Relaxed structures from a DFT study of Au on Mo's site at the top of the slip by 1/2[1-11] on (110) in Mo (Im-3m)

They can include metastable forms and reference structures, such as a clean host or a free molecule. Learned potentials proposed many of the starting structures, and made any amorphous part.

A guest at one site (AuMo119), relaxed in r2SCAN with the slip held:
120
Lattice="7.2765 -5.1453 0 1.8191 10.2905 0 0.4548 -1.2863 22.4573" pbc="T T T"
Mo 5.458 -3.859 1.025
Mo 1.818 -1.286 1.024
Mo 4.549 -1.287 1.024
Mo 7.276 -1.287 1.024
Mo 0.91 1.286 1.027
Mo 3.638 1.286 1.026
Mo 6.367 1.286 1.026
Mo 2.728 3.86 1.022
Mo 5.458 3.859 1.023
Mo 8.186 3.859 1.023
Mo 1.819 6.431 1.023
Mo 4.548 6.432 1.028
Mo 7.275 2.573 3.25
Mo 7.28 -5.145 3.253
Mo 3.639 -2.571 3.252
Mo 6.362 -2.57 3.255
Mo 2.734 -0.002 3.255
Mo 5.458 -0.002 3.252
Mo 8.187 -0.001 3.252
Mo 1.816 2.573 3.254
Mo 4.545 2.573 3.251
Mo 3.639 5.146 3.251
Mo 6.369 5.144 3.252
Mo 2.727 7.719 3.252
Mo 5.456 -3.854 5.48
Mo 1.827 -1.292 5.485
Mo 4.548 -1.285 5.509
Mo 7.269 -1.282 5.484
Mo 0.91 1.287 5.471
Mo 3.638 1.281 5.48
Mo 6.365 1.29 5.477
Mo 2.731 3.863 5.472
Mo 5.457 3.858 5.485
Mo 8.185 3.855 5.471
Mo 1.819 6.432 5.481
Mo 4.549 6.429 5.477
Mo 7.255 -5.175 7.667
Mo 3.653 -2.584 7.707
Mo 6.397 -2.598 7.733
Mo 2.7 0.025 7.733
Mo 5.445 0.011 7.706
Mo 8.173 0.007 7.701
Mo 1.839 2.602 7.668
Mo 4.55 2.569 7.702
Mo 7.28 2.567 7.704
Mo 6.363 5.149 7.7
Mo 3.635 5.151 7.702
Mo 2.741 7.71 7.702
Mo 1.858 -1.392 9.92
Mo 4.551 -1.281 9.894
Mo 7.236 -1.187 9.923
Au 0.909 1.284 9.915
Mo 6.41 1.339 9.941
Mo 2.68 3.812 9.914
Mo 5.456 3.861 9.901
Mo 8.233 3.91 9.914
Mo 1.82 6.43 9.95
Mo 4.506 6.381 9.94
Mo 5.394 -3.847 9.988
Mo 3.7 1.27 9.987
Mo 6.805 -3.825 12.33
Mo 5.922 -1.327 12.342
Mo 3.174 -1.243 12.335
Mo 2.287 1.259 12.326
Mo 4.099 3.857 12.333
Mo 6.82 3.852 12.336
Mo 5.013 1.296 12.383
Mo 7.721 1.254 12.377
Mo 1.393 3.891 12.375
Mo 5.904 6.418 12.384
Mo 3.193 6.464 12.374
Mo 2.244 8.976 12.374
Mo 5.001 -2.571 14.57
Mo 7.73 -2.582 14.556
Mo 1.364 0.008 14.557
Mo 4.092 0 14.568
Mo 6.825 -0.004 14.59
Mo 3.184 2.576 14.574
Mo 5.912 2.578 14.579
Mo 8.636 2.576 14.579
Mo 2.281 5.14 14.579
Mo 5.003 5.14 14.578
Mo 7.73 5.142 14.574
Mo 4.091 7.722 14.587
Mo 6.823 -3.857 16.79
Mo 3.184 -1.282 16.795
Mo 5.91 -1.29 16.794
Mo 2.272 1.285 16.79
Mo 5.002 1.287 16.798
Mo 7.731 1.282 16.798
Mo 1.368 3.857 16.798
Mo 4.093 3.859 16.799
Mo 6.824 3.858 16.799
Mo 3.184 6.435 16.797
Mo 5.912 6.431 16.797
Mo 2.272 9.006 16.798
Mo 5.004 -2.572 19.026
Mo 7.731 -2.574 19.025
Mo 1.364 0.002 19.026
Mo 4.091 -0.001 19.026
Mo 6.823 -0.001 19.024
Mo 3.185 2.574 19.027
Mo 5.912 2.571 19.026
Mo 8.642 2.573 19.028
Mo 2.273 5.145 19.028
Mo 5.004 5.147 19.027
Mo 7.731 5.146 19.026
Mo 4.091 7.717 19.024
Mo 6.823 -3.859 21.254
Mo 3.183 -1.286 21.254
Mo 5.911 -1.287 21.253
Mo 2.274 1.286 21.254
Mo 5.004 1.286 21.253
Mo 7.73 1.286 21.253
Mo 1.364 3.86 21.253
Mo 4.092 3.858 21.253
Mo 6.82 3.859 21.255
Mo 3.186 6.432 21.255
Mo 5.912 6.432 21.253
Mo 2.273 9.005 21.252

A guest at one site (AuMo119), relaxed in r2SCAN with the slip held:
120
Lattice="7.2765 -5.1453 0 1.8191 10.2905 0 0.4548 -1.2863 22.4573" pbc="T T T"
Mo 5.455 -3.858 1.027
Mo 1.822 -1.288 1.026
Mo 4.547 -1.288 1.024
Mo 7.278 -1.288 1.021
Mo 0.907 1.285 1.027
Mo 3.637 1.287 1.021
Mo 6.366 1.287 1.023
Mo 2.729 3.86 1.022
Mo 5.459 3.859 1.022
Mo 8.188 3.86 1.026
Mo 1.818 6.433 1.023
Mo 4.548 6.433 1.023
Mo 7.277 -5.146 3.246
Mo 6.363 -2.571 3.249
Mo 2.73 -0.003 3.247
Mo 5.458 0 3.247
Mo 1.823 2.577 3.24
Mo 7.272 2.569 3.24
Mo 3.639 5.146 3.247
Mo 6.365 5.148 3.247
Mo 2.733 7.715 3.248
Mo 3.639 -2.572 3.276
Mo 8.185 -0.001 3.255
Mo 4.547 2.573 3.256
Mo 0.926 1.315 5.438
Mo 8.171 3.831 5.438
Mo 5.479 -3.877 5.511
Mo 1.799 -1.269 5.51
Mo 4.544 -1.286 5.475
Mo 7.272 -1.281 5.473
Mo 3.645 1.285 5.475
Mo 6.365 1.282 5.481
Mo 2.73 3.864 5.481
Mo 5.45 3.861 5.476
Mo 1.823 6.425 5.473
Mo 4.551 6.432 5.476
Mo 3.638 -2.574 7.695
Mo 6.334 -2.508 7.705
Mo 2.793 0.003 7.716
Mo 5.476 0.022 7.702
Mo 8.186 0 7.703
Mo 1.791 2.545 7.699
Mo 4.548 2.573 7.701
Mo 7.304 2.6 7.698
Mo 3.619 5.122 7.702
Mo 6.305 5.143 7.717
Mo 2.76 7.655 7.704
Au 7.278 -5.145 7.762
Mo 5.487 -3.899 9.859
Mo 7.274 -1.263 9.934
Mo 1.789 -1.249 9.859
Mo 3.65 1.283 9.924
Mo 6.347 1.278 9.92
Mo 2.75 3.87 9.923
Mo 5.443 3.859 9.929
Mo 1.822 6.411 9.932
Mo 4.524 -1.299 9.95
Mo 0.916 1.399 10.006
Mo 8.182 3.75 10.007
Mo 4.572 6.44 9.951
Mo 6.822 -3.859 12.343
Mo 3.168 -1.305 12.333
Mo 7.729 1.297 12.343
Mo 1.366 3.845 12.347
Mo 5.929 6.454 12.332
Mo 2.27 9.004 12.345
Mo 5.921 -1.27 12.366
Mo 2.286 1.278 12.381
Mo 4.997 1.28 12.36
Mo 4.099 3.866 12.364
Mo 6.81 3.867 12.383
Mo 3.176 6.416 12.365
Mo 5.001 -2.574 14.569
Mo 7.733 -2.574 14.577
Mo 1.367 -0.003 14.573
Mo 4.097 -0.003 14.581
Mo 6.826 -0.001 14.575
Mo 3.184 2.573 14.581
Mo 5.912 2.571 14.58
Mo 8.642 2.575 14.577
Mo 2.268 5.148 14.575
Mo 4.997 5.148 14.581
Mo 7.728 5.15 14.575
Mo 4.094 7.718 14.57
Mo 6.821 -3.859 16.796
Mo 3.183 -1.287 16.794
Mo 5.914 -1.286 16.797
Mo 2.275 1.286 16.798
Mo 5.002 1.286 16.798
Mo 7.732 1.286 16.8
Mo 1.365 3.857 16.799
Mo 4.094 3.859 16.799
Mo 6.82 3.86 16.796
Mo 3.181 6.432 16.798
Mo 5.912 6.434 16.795
Mo 2.275 9.005 16.796
Mo 5.001 -2.572 19.026
Mo 7.731 -2.572 19.026
Mo 1.364 -0.002 19.026
Mo 4.094 0 19.025
Mo 6.823 0 19.025
Mo 3.183 2.572 19.026
Mo 5.912 2.573 19.029
Mo 8.639 2.573 19.025
Mo 2.275 5.145 19.028
Mo 5.003 5.145 19.025
Mo 7.732 5.146 19.026
Mo 4.094 7.718 19.027
Mo 2.275 1.288 21.25
Mo 6.821 -3.86 21.253
Mo 3.183 -1.286 21.255
Mo 5.912 -1.288 21.254
Mo 5.003 1.285 21.251
Mo 7.732 1.286 21.252
Mo 1.363 3.859 21.251
Mo 4.094 3.86 21.255
Mo 6.821 3.859 21.254
Mo 3.183 6.432 21.252
Mo 5.913 6.432 21.253
Mo 2.275 9.006 21.253

A guest at one site (AuMo119), relaxed in r2SCAN with the slip held:
120
Lattice="7.2765 -5.1453 0 1.8191 10.2905 0 0.4548 -1.2863 22.4573" pbc="T T T"
Mo 5.454 -3.857 1.019
Mo 1.824 -1.287 1.02
Mo 7.271 -1.285 1.02
Mo 0.911 1.287 1.015
Mo 3.641 1.284 1.019
Mo 6.368 1.285 1.02
Mo 2.733 3.864 1.011
Mo 5.457 3.859 1.027
Mo 8.183 3.854 1.011
Mo 1.819 6.432 1.029
Mo 4.548 6.433 1.02
Mo 4.548 -1.286 1.051
Mo 7.25 -5.182 3.195
Mo 3.641 -2.57 3.245
Mo 5.455 -0.002 3.244
Mo 8.184 0.007 3.248
Mo 1.843 2.608 3.195
Mo 4.556 2.571 3.248
Mo 6.36 5.147 3.248
Mo 2.733 7.711 3.248
Mo 6.396 -2.591 3.28
Mo 2.701 0.019 3.281
Mo 7.27 2.566 3.254
Mo 3.644 5.152 3.254
Mo 5.389 -3.856 5.489
Mo 1.846 -1.35 5.483
Mo 4.549 -1.286 5.481
Mo 7.248 -1.223 5.485
Au 0.911 1.286 5.475
Mo 3.706 1.283 5.487
Mo 6.387 1.312 5.482
Mo 2.706 3.829 5.48
Mo 5.457 3.858 5.486
Mo 8.21 3.89 5.481
Mo 1.819 6.431 5.482
Mo 4.529 6.407 5.482
Mo 3.64 -2.572 7.716
Mo 6.397 -2.598 7.672
Mo 2.699 0.024 7.671
Mo 5.455 0 7.716
Mo 8.185 0.004 7.711
Mo 4.558 2.572 7.707
Mo 7.275 2.568 7.705
Mo 3.639 5.149 7.705
Mo 6.356 5.147 7.707
Mo 2.73 7.713 7.711
Mo 7.264 -5.176 7.774
Mo 1.833 2.605 7.773
Mo 5.457 -3.858 9.938
Mo 1.833 -1.289 9.936
Mo 4.549 -1.287 9.88
Mo 7.26 -1.284 9.936
Mo 0.91 1.283 9.943
Mo 3.64 1.284 9.939
Mo 6.368 1.284 9.93
Mo 2.744 3.863 9.944
Mo 5.456 3.859 9.916
Mo 8.169 3.86 9.942
Mo 1.819 6.432 9.92
Mo 4.55 6.435 9.931
Mo 3.191 -1.281 12.349
Mo 5.903 -1.29 12.349
Mo 6.817 -3.86 12.36
Mo 2.278 1.292 12.359
Mo 5.007 1.288 12.361
Mo 7.733 1.282 12.354
Mo 1.358 3.854 12.361
Mo 4.092 3.858 12.353
Mo 6.825 3.857 12.351
Mo 3.181 6.435 12.355
Mo 5.907 6.43 12.363
Mo 2.282 9.008 12.362
Mo 5.003 -2.571 14.575
Mo 7.73 -2.574 14.576
Mo 1.366 0.001 14.576
Mo 4.092 -0.001 14.574
Mo 6.822 -0.002 14.577
Mo 3.185 2.574 14.58
Mo 5.913 2.572 14.573
Mo 8.639 2.573 14.576
Mo 2.275 5.144 14.574
Mo 5.003 5.146 14.576
Mo 7.731 5.145 14.576
Mo 4.092 7.719 14.576
Mo 6.821 -3.859 16.796
Mo 3.184 -1.287 16.796
Mo 5.911 -1.286 16.796
Mo 2.274 1.286 16.797
Mo 5.005 1.286 16.797
Mo 7.733 1.286 16.794
Mo 1.363 3.86 16.798
Mo 4.093 3.858 16.794
Mo 6.82 3.86 16.798
Mo 3.184 6.431 16.798
Mo 5.911 6.432 16.795
Mo 2.274 9.004 16.795
Mo 5.003 -2.572 19.026
Mo 7.732 -2.572 19.026
Mo 1.365 0 19.026
Mo 4.092 -0.001 19.027
Mo 6.822 0 19.028
Mo 3.185 2.572 19.023
Mo 5.912 2.573 19.022
Mo 8.64 2.573 19.024
Mo 2.274 5.145 19.023
Mo 5.003 5.146 19.028
Mo 7.732 5.145 19.025
Mo 4.092 7.717 19.026
Mo 5.001 1.287 21.25
Mo 7.73 1.285 21.249
Mo 1.365 3.858 21.25
Mo 6.819 -3.857 21.255
Mo 3.188 -1.288 21.255
Mo 5.911 -1.289 21.251
Mo 2.272 1.286 21.254
Mo 4.094 3.86 21.25
Mo 6.824 3.859 21.25
Mo 3.183 6.434 21.25
Mo 5.912 6.433 21.251
Mo 2.274 9.005 21.253

A guest at one site (AuMo119), relaxed in r2SCAN with the slip held:
120
Lattice="7.2765 -5.1453 0 1.8191 10.2905 0 0.4548 -1.2863 22.4573" pbc="T T T"
Mo 4.546 -1.289 1.016
Mo 7.273 -1.281 1.021
Mo 0.935 1.321 0.967
Mo 3.646 1.285 1.02
Mo 6.361 1.281 1.025
Mo 8.162 3.825 0.967
Mo 2.734 3.866 1.025
Mo 5.45 3.86 1.02
Mo 1.822 6.425 1.021
Mo 4.549 6.435 1.016
Mo 5.485 -3.879 1.055
Mo 1.791 -1.267 1.056
Au 7.275 -5.146 3.252
Mo 3.638 -2.574 3.253
Mo 6.341 -2.511 3.253
Mo 2.799 -0.005 3.25
Mo 5.477 0.027 3.255
Mo 8.186 0.001 3.254
Mo 1.795 2.537 3.254
Mo 4.548 2.574 3.254
Mo 7.3 2.607 3.254
Mo 3.619 5.117 3.255
Mo 6.296 5.152 3.251
Mo 2.756 7.657 3.253
Mo 5.484 -3.878 5.453
Mo 1.793 -1.268 5.453
Mo 4.548 -1.29 5.492
Mo 7.273 -1.281 5.488
Mo 0.932 1.321 5.542
Mo 3.645 1.285 5.489
Mo 6.363 1.28 5.484
Mo 8.163 3.825 5.542
Mo 2.733 3.865 5.484
Mo 5.451 3.86 5.489
Mo 1.822 6.426 5.488
Mo 4.548 6.434 5.493
Mo 7.277 -5.145 7.714
Mo 3.639 -2.572 7.677
Mo 6.362 -2.57 7.714
Mo 2.734 -0.005 7.714
Mo 5.457 -0.002 7.708
Mo 8.185 0.001 7.704
Mo 1.825 2.578 7.719
Mo 4.548 2.572 7.705
Mo 7.27 2.567 7.72
Mo 3.638 5.147 7.707
Mo 6.362 5.15 7.712
Mo 2.733 7.715 7.713
Mo 5.454 -3.856 9.922
Mo 1.822 -1.289 9.921
Mo 4.547 -1.29 9.932
Mo 7.28 -1.288 9.928
Mo 0.906 1.283 9.925
Mo 3.638 1.284 9.929
Mo 6.367 1.287 9.932
Mo 2.727 3.861 9.93
Mo 5.458 3.861 9.928
Mo 8.189 3.859 9.923
Mo 1.818 6.436 9.93
Mo 4.549 6.433 9.93
Mo 6.823 -3.855 12.354
Mo 3.181 -1.285 12.356
Mo 5.91 -1.285 12.353
Mo 2.274 1.286 12.358
Mo 5.003 1.282 12.356
Mo 7.732 1.284 12.36
Mo 1.367 3.857 12.356
Mo 4.094 3.859 12.358
Mo 6.82 3.86 12.355
Mo 3.185 6.431 12.355
Mo 5.912 6.432 12.355
Mo 2.274 9.004 12.353
Mo 5.002 -2.573 14.574
Mo 7.73 -2.571 14.576
Mo 1.363 -0.001 14.574
Mo 4.094 0 14.577
Mo 6.822 0 14.572
Mo 3.183 2.572 14.574
Mo 5.912 2.574 14.579
Mo 8.64 2.572 14.572
Mo 2.275 5.145 14.577
Mo 5.004 5.145 14.574
Mo 7.732 5.146 14.574
Mo 4.093 7.718 14.575
Mo 6.821 -3.859 16.796
Mo 3.182 -1.286 16.796
Mo 5.912 -1.286 16.798
Mo 2.274 1.287 16.793
Mo 5.003 1.285 16.792
Mo 7.732 1.286 16.795
Mo 1.365 3.858 16.792
Mo 4.094 3.86 16.799
Mo 6.822 3.858 16.795
Mo 3.183 6.432 16.795
Mo 5.913 6.432 16.796
Mo 2.274 9.005 16.796
Mo 5.002 -2.575 19.023
Mo 7.732 -2.573 19.023
Mo 1.363 -0.002 19.027
Mo 4.091 0 19.023
Mo 6.821 -0.001 19.023
Mo 3.184 2.573 19.022
Mo 5.913 2.573 19.024
Mo 8.642 2.574 19.026
Mo 2.274 5.147 19.024
Mo 5.003 5.147 19.023
Mo 7.728 5.147 19.028
Mo 4.097 7.715 19.027
Mo 6.816 -3.857 21.247
Mo 3.188 -1.289 21.247
Mo 2.278 1.292 21.239
Mo 7.728 1.28 21.239
Mo 4.093 3.86 21.25
Mo 6.818 3.862 21.246
Mo 3.188 6.43 21.247
Mo 2.274 9.004 21.243
Mo 5.912 -1.287 21.25
Mo 5.002 1.287 21.256
Mo 1.364 3.859 21.256
Mo 5.912 6.432 21.279

A guest at one site (AuMo119), relaxed in r2SCAN with the slip held:
120
Lattice="7.2765 -5.1453 0 1.8191 10.2905 0 0.4548 -1.2863 22.4573" pbc="T T T"
Mo 1.846 -1.347 1.025
Mo 4.548 -1.286 1.027
Mo 7.248 -1.224 1.027
Au 0.91 1.288 1.022
Mo 3.708 1.281 1.023
Mo 6.385 1.312 1.026
Mo 2.706 3.825 1.025
Mo 5.456 3.858 1.025
Mo 8.211 3.892 1.026
Mo 1.819 6.431 1.024
Mo 4.53 6.406 1.025
Mo 7.206 6.435 1.026
Mo 6.396 -2.592 3.225
Mo 2.699 0.019 3.225
Mo 7.25 -5.179 3.31
Mo 3.639 -2.569 3.262
Mo 5.457 -0.003 3.262
Mo 8.183 0.007 3.258
Mo 1.845 2.607 3.309
Mo 4.555 2.571 3.259
Mo 7.272 2.565 3.253
Mo 6.36 5.147 3.259
Mo 3.643 5.152 3.253
Mo 2.733 7.711 3.257
Mo 5.454 -3.855 5.49
Mo 1.822 -1.287 5.49
Mo 4.547 -1.287 5.459
Mo 7.273 -1.284 5.49
Mo 0.909 1.287 5.494
Mo 3.642 1.283 5.489
Mo 6.366 1.285 5.488
Mo 2.733 3.864 5.498
Mo 5.458 3.859 5.481
Mo 8.182 3.853 5.496
Mo 1.819 6.431 5.483
Mo 4.549 6.432 5.488
Mo 7.278 -5.144 7.706
Mo 3.638 -2.569 7.708
Mo 6.364 -2.571 7.705
Mo 2.731 -0.002 7.703
Mo 5.457 -0.001 7.709
Mo 8.187 -0.003 7.708
Mo 1.819 2.572 7.707
Mo 4.545 2.574 7.707
Mo 7.276 2.572 7.71
Mo 3.64 5.146 7.711
Mo 6.37 5.144 7.708
Mo 2.727 7.718 7.707
Mo 5.457 -3.857 9.924
Mo 1.82 -1.286 9.926
Mo 4.548 -1.287 9.925
Mo 7.277 -1.284 9.927
Mo 0.907 1.283 9.926
Mo 3.638 1.286 9.926
Mo 6.366 1.288 9.919
Mo 2.729 3.856 9.931
Mo 5.459 3.861 9.932
Mo 8.185 3.857 9.932
Mo 1.819 6.433 9.931
Mo 4.548 6.43 9.921
Mo 5.912 6.428 12.35
Mo 6.823 -3.858 12.355
Mo 3.183 -1.288 12.354
Mo 5.912 -1.285 12.354
Mo 2.273 1.288 12.355
Mo 5.004 1.287 12.353
Mo 7.734 1.285 12.352
Mo 1.361 3.861 12.359
Mo 4.091 3.859 12.355
Mo 6.822 3.858 12.361
Mo 3.184 6.431 12.359
Mo 2.274 9.006 12.355
Mo 5.002 -2.572 14.575
Mo 7.731 -2.573 14.575
Mo 1.364 0 14.574
Mo 4.092 0 14.573
Mo 6.819 0.001 14.578
Mo 3.183 2.572 14.572
Mo 5.913 2.572 14.57
Mo 8.641 2.572 14.574
Mo 2.275 5.146 14.57
Mo 5.003 5.145 14.578
Mo 7.731 5.146 14.574
Mo 4.094 7.718 14.572
Mo 6.819 -3.859 16.798
Mo 3.187 -1.288 16.798
Mo 5.911 -1.288 16.793
Mo 2.273 1.285 16.796
Mo 5.001 1.287 16.793
Mo 7.731 1.285 16.791
Mo 1.364 3.857 16.793
Mo 4.094 3.86 16.792
Mo 6.823 3.859 16.794
Mo 3.184 6.433 16.794
Mo 5.912 6.434 16.793
Mo 2.275 9.006 16.795
Mo 7.726 -2.57 19.019
Mo 1.365 0 19.017
Mo 4.097 -0.004 19.018
Mo 6.822 0.001 19.023
Mo 3.185 2.577 19.012
Mo 5.912 2.572 19.028
Mo 8.639 2.568 19.012
Mo 2.274 5.145 19.029
Mo 5.002 5.144 19.023
Mo 7.728 5.15 19.019
Mo 4.097 7.715 19.02
Mo 5.003 -2.573 19.051
Mo 5.911 -1.289 21.244
Mo 2.3 1.321 21.193
Mo 5.009 1.286 21.248
Mo 1.362 3.865 21.25
Mo 6.816 3.86 21.248
Mo 3.187 6.425 21.249
Mo 5.914 6.435 21.245
Mo 2.246 8.968 21.195
Mo 6.851 -3.878 21.283
Mo 3.156 -1.267 21.282
Mo 7.724 1.278 21.253
Mo 4.098 3.867 21.253
